Relaxed structures: P-3m1 Ta2C(01-11) on P-6m2 MoP(0001)

2 cells of Ta2C(01-11) on 4 of MoP(0001), with [2-1-10] along [11-20]; the film is strained by +4.1% and −0.5% in the plane and −0.8% along its normal. The learned potential PET-MAD placed the film on the substrate, for up to three pairs of terminations. DFT then relaxed up to 6 Å on each side of the interface, with the rest of the substrate held and the rest of the film rigid, and the same atoms of each slab alone.

The interface (10 C, 16 Mo, 16 P and 20 Ta atoms), relaxed in r2SCAN+rVV10:
62
Lattice="3.2292 0 0 0 11.1863 0 0 0 35.84" pbc="T T F"
P 0.001 1.862 6.546
P 1.615 4.659 6.546
P 0.001 7.455 6.546
P 1.615 10.252 6.546
Mo 1.614 2.793 8.137
Mo 3.229 5.59 8.137
Mo 1.614 8.386 8.137
Mo 3.229 11.183 8.137
P 0 1.864 9.725
P 1.615 4.661 9.725
P 0 7.457 9.725
P 1.615 10.254 9.725
Mo 0 0 11.321
Mo 1.615 2.797 11.321
Mo 0 5.593 11.321
Mo 1.615 8.39 11.321
P 3.223 1.862 12.908
P 1.642 4.66 12.909
P 0.007 7.456 12.908
P 1.588 10.253 12.909
Mo 3.163 -0.001 14.494
Mo 1.607 2.794 14.485
Mo 0.068 5.592 14.494
Mo 1.623 8.387 14.485
P 3.199 1.853 16.102
P 1.766 4.659 16.116
P 0.031 7.447 16.102
P 1.465 10.252 16.117
Mo 1.584 2.782 17.633
Mo 1.646 8.374 17.633
Mo 2.955 0.009 17.695
Mo 0.277 5.602 17.694
Ta 2.389 4.135 19.764
Ta 0.845 9.729 19.765
C 2.45 0.018 19.866
C 0.784 5.612 19.866
Ta 0.809 1.52 20.009
Ta 2.425 7.114 20.009
Ta 0.784 5.431 22.027
Ta 2.45 11.024 22.027
C 0.823 1.345 22.19
C 2.412 6.938 22.19
Ta 2.426 2.858 22.401
Ta 0.808 8.451 22.401
Ta 0.81 1.071 24.351
Ta 2.425 6.664 24.351
C 2.424 2.598 24.549
C 0.809 8.191 24.549
Ta 0.809 4.121 24.749
Ta 2.424 9.714 24.749
Ta 2.424 2.359 26.709
Ta 0.809 7.953 26.709
C 0.81 3.875 26.902
C 2.425 9.468 26.902
Ta 2.426 5.388 27.027
Ta 0.812 10.981 27.027
Ta 0.808 3.751 28.994
Ta 2.422 9.344 28.994
Ta 2.425 1.067 29.264
C 2.425 5.234 29.305
Ta 0.811 6.66 29.264
C 0.81 10.827 29.305

The strained slab of P-3m1 Ta2C(01-11) alone (10 C and 20 Ta atoms), relaxed in r2SCAN+rVV10:
30
Lattice="3.2292 0 0 0 11.1863 0 0 0 23.04" pbc="T T F"
C 2.428 0.067 6.717
C 0.813 5.661 6.717
Ta 2.428 4.197 6.788
Ta 0.813 9.79 6.788
Ta 0.813 1.531 7.065
Ta 2.427 7.124 7.065
Ta 0.813 5.436 9.013
Ta 2.427 11.029 9.013
C 0.813 1.366 9.178
C 2.427 6.959 9.178
Ta 2.427 2.891 9.378
Ta 0.813 8.484 9.378
Ta 0.813 1.092 11.322
Ta 2.428 6.685 11.322
C 2.427 2.619 11.519
C 0.813 8.212 11.519
Ta 0.812 4.142 11.72
Ta 2.427 9.736 11.72
Ta 2.427 2.381 13.68
Ta 0.812 7.974 13.68
C 0.813 3.896 13.873
C 2.428 9.489 13.873
Ta 2.429 5.409 13.998
Ta 0.815 11.002 13.998
Ta 0.811 3.772 15.965
Ta 2.425 9.365 15.965
Ta 2.428 1.088 16.235
Ta 0.814 6.681 16.235
C 2.428 5.255 16.276
C 0.813 10.848 16.276
